Relaxed surfaces of AlW2B2 (Cmmm)

Miller indices refer to the conventional cell with roughly a = 3.1 Å, b = 11.6 Å, c = 3.1 Å. A slab's termination, or an adsorbate's site, needn't be the most stable one. Unless it was free, the lattice is the bulk crystal's, which may come from another functional.

A (010) slab (6 Al, 12 B and 12 W atoms), relaxed in r2SCAN:
30
Lattice="3.0764 0 0 0 6.2431 0 0 0 32.0467" pbc="T T F"
Al 0 0 7.485
W 1.538 1.574 9.05
W 1.538 4.669 9.05
B 0 3.122 9.724
B 0 0 9.766
B 1.538 0 10.751
B 1.538 3.122 10.792
W 0 1.566 11.482
W 0 4.678 11.482
Al 1.538 0 13.138
Al 1.538 3.122 13.147
W 0 1.561 14.798
W 0 4.682 14.798
B 1.538 0 15.508
B 1.538 3.122 15.511
B 0 0 16.535
B 0 3.122 16.538
W 1.538 1.56 17.249
W 1.538 4.683 17.249
Al 0 0 18.9
Al 0 3.122 18.908
W 1.538 1.556 20.565
W 1.538 4.687 20.565
B 0 0 21.255
B 0 3.122 21.296
B 1.538 0 22.323
B 1.538 3.122 22.281
W 0 1.548 22.997
W 0 4.695 22.997
Al 1.538 3.122 24.562

A (010) slab (3 Al, 6 B and 6 W atoms), relaxed in r2SCAN with the first 5 atoms held:
15
Lattice="3.0764 0 0 0 3.1216 0 0 0 30.3878" pbc="T T F"
W 1.538 1.561 13.139
B 0 0 13.849
B 1.538 0 14.88
W 0 1.561 15.59
Al 1.538 0 17.249
W 0 1.561 7.453
B 1.538 0 8.024
B 0 0 9.105
W 1.538 1.561 9.826
Al 0 0 11.481
W 0 1.561 18.914
B 1.538 0 19.608
B 0 0 20.627
W 1.538 1.561 21.372
Al 0 0 22.983

A (130) slab (6 Al, 12 B and 12 W atoms), relaxed in r2SCAN:
30
Lattice="3.1216 0 0 0 7.3874 0 0 0 28.5971" pbc="T T F"
B 0 0.265 7.538
Al 0 3.838 8.214
W 1.561 6.165 8.168
W 1.561 1.544 8.439
B 0 0.109 9.303
B 0 5.696 9.799
W 1.561 4.184 10.523
Al 0 1.939 10.686
W 1.561 7.062 10.868
B 0 5.525 11.624
B 0 3.767 12.174
W 1.561 2.253 12.93
Al 0 7.386 13.115
W 1.561 5.126 13.256
B 0 3.614 14.022
B 0 1.852 14.575
W 1.561 0.34 15.341
Al 0 5.468 15.483
W 1.561 3.213 15.667
B 0 1.699 16.423
B 0 7.329 16.974
W 1.561 5.791 17.729
Al 0 3.527 17.911
W 1.561 1.282 18.074
B 0 7.157 18.798
B 0 5.357 19.294
W 1.561 3.922 20.158
Al 0 1.628 20.383
W 1.561 6.688 20.429
B 0 5.201 21.059

A (041) slab (6 Al, 12 B and 12 W atoms), relaxed in r2SCAN:
30
Lattice="3.0764 0 0 -1.5382 8.5004 0 0 0 26.0898" pbc="T T F"
B 0 6.107 7.448
Al 1.538 1.53 7.579
B 1.538 5.424 7.567
W 0 3.818 7.809
W 1.538 7.716 7.909
B 1.538 0.014 9.464
W 0 6.201 9.742
W 0 1.677 9.957
Al 1.538 3.984 9.962
B 1.538 7.796 10.216
B 1.538 2.306 11.587
W 0 8.499 11.778
Al 1.538 6.235 12.015
W 0 3.942 12.17
B 0 1.616 12.341
B 1.538 4.592 13.749
W 1.538 2.266 13.92
Al 1.538 8.473 14.075
W 0 6.209 14.312
B 0 3.902 14.503
B 1.538 6.912 15.874
Al 0 2.223 16.128
W 1.538 4.531 16.133
W 1.538 0.007 16.348
B 0 6.194 16.625
W 1.538 6.992 18.181
W 1.538 2.39 18.281
B 0 0.784 18.523
Al 0 4.678 18.511
B 1.538 0.101 18.642

A (111) slab (6 Al, 12 B and 12 W atoms), relaxed in r2SCAN:
30
Lattice="4.3827 0 0 1.0797 5.872 0 0 0 26.3872" pbc="T T F"
B 1.139 3.516 7.431
Al 4.374 0.016 7.635
W 3.246 4.332 7.662
W 2.191 1.574 8.147
B 4.38 2.371 8.073
B 3.314 3.152 9.511
W 1.119 3.833 9.693
Al 3.317 5.452 10.047
W 4.43 1.24 10.262
B 2.242 1.907 10.372
B 1.148 2.71 11.671
W 3.328 3.411 11.801
Al 1.138 5.058 12.124
W 2.259 0.819 12.431
B 4.448 1.507 12.547
B 3.365 2.321 13.84
W 1.172 3.009 13.956
Al 3.373 4.642 14.264
W 0.103 0.417 14.586
B 2.283 1.118 14.716
B 1.189 1.921 16.015
W 3.383 2.588 16.125
Al 1.194 4.248 16.34
W 3.392 5.867 16.694
B 4.5 0.676 16.876
W 1.24 2.254 18.241
B 3.434 1.457 18.314
W 1.264 5.368 18.725
Al 3.44 3.812 18.753
B 2.292 0.312 18.956
